Relaxed structures: Ca5Au4Ge

Films of Ca5Au4Ge with (110) faces were cut to different thicknesses. Each has the bulk's composition, and bare surfaces. Indices refer to the conventional cell of the ordered crystal (P4/mmm). The in-plane lattice was held at the bulk's, and all atoms relaxed.

The (110) surface of Ca5Au4Ge (P4/mmm), 5.0 Å film, relaxed in r2SCAN:
20
Lattice="18.347 0 0 0 5.0597 0 0 0 15.5031" pbc="T T F"
Ca 3.583 2.53 6.344
Ca 14.764 2.53 6.344
Ca 0 2.53 6.353
Ca 7.217 2.53 6.406
Ca 11.13 2.53 6.406
Au 1.786 0 6.799
Au 5.327 0 6.817
Au 13.02 0 6.817
Au 16.561 0 6.799
Ge 9.174 0 6.911
Ge 9.174 2.53 8.592
Au 1.786 2.53 8.704
Au 5.327 2.53 8.687
Au 13.02 2.53 8.687
Au 16.561 2.53 8.704
Ca 7.217 0 9.097
Ca 11.13 0 9.097
Ca 0 0 9.15
Ca 3.583 0 9.159
Ca 14.764 0 9.159

The (110) surface of Ca5Au4Ge (P4/mmm), 5.0 Å film, relaxed in PBEsol:
20
Lattice="18.1626 0 0 0 5.0062 0 0 0 15.5031" pbc="T T F"
Ca 3.562 2.503 6.339
Ca 14.6 2.503 6.339
Ca 0 2.503 6.36
Ca 7.157 2.503 6.397
Ca 11.006 2.503 6.397
Au 1.789 0 6.841
Au 5.297 0 6.849
Au 12.866 0 6.849
Au 16.374 0 6.841
Ge 9.081 0 6.906
Ge 9.081 2.503 8.598
Au 1.789 2.503 8.662
Au 5.297 2.503 8.655
Au 12.866 2.503 8.655
Au 16.374 2.503 8.662
Ca 0 0 9.143
Ca 7.157 0 9.106
Ca 11.006 0 9.106
Ca 3.562 0 9.164
Ca 14.6 0 9.164

The (110) surface of Ca5Au4Ge (P4/mmm), 7.5 Å film, relaxed in r2SCAN:
30
Lattice="18.347 0 0 0 5.0597 0 0 0 18.0062" pbc="T T F"
Ca 7.367 2.53 6.435
Ca 10.98 2.53 6.435
Ge 9.174 0 6.523
Ca 0 2.53 6.478
Ca 3.678 2.53 6.474
Ca 14.669 2.53 6.474
Au 1.824 0 6.674
Au 5.48 0 6.677
Au 12.867 0 6.677
Au 16.523 0 6.674
Ca 0 0 9.003
Ca 3.672 0 9.003
Ca 7.337 0 9.003
Ca 11.01 0 9.003
Ca 14.675 0 9.003
Au 1.82 2.53 9.003
Au 5.459 2.53 9.003
Ge 9.174 2.53 9.003
Au 12.888 2.53 9.003
Au 16.527 2.53 9.003
Au 1.824 0 11.332
Au 5.48 0 11.329
Au 12.867 0 11.329
Au 16.523 0 11.332
Ge 9.174 0 11.483
Ca 0 2.53 11.529
Ca 3.678 2.53 11.533
Ca 14.669 2.53 11.533
Ca 7.367 2.53 11.571
Ca 10.98 2.53 11.571

The (110) surface of Ca5Au4Ge (P4/mmm), 7.5 Å film, relaxed in PBEsol:
30
Lattice="18.1626 0 0 0 5.0062 0 0 0 18.0062" pbc="T T F"
Ca 7.287 2.503 6.442
Ca 10.876 2.503 6.442
Ca 0 2.503 6.498
Ca 3.647 2.503 6.494
Ca 14.516 2.503 6.494
Ge 9.081 0 6.558
Au 1.812 0 6.71
Au 5.447 0 6.704
Au 12.716 0 6.704
Au 16.351 0 6.71
Ca 0 0 9.003
Ca 3.647 0 9.003
Ca 7.263 0 9.003
Ca 10.899 0 9.003
Ca 14.515 0 9.003
Au 1.813 2.503 9.003
Au 5.429 2.503 9.003
Ge 9.081 2.503 9.003
Au 12.734 2.503 9.003
Au 16.35 2.503 9.003
Au 1.812 0 11.296
Au 5.447 0 11.302
Au 12.716 0 11.302
Au 16.351 0 11.296
Ge 9.081 0 11.448
Ca 0 2.503 11.508
Ca 3.647 2.503 11.512
Ca 14.516 2.503 11.512
Ca 7.287 2.503 11.564
Ca 10.876 2.503 11.564
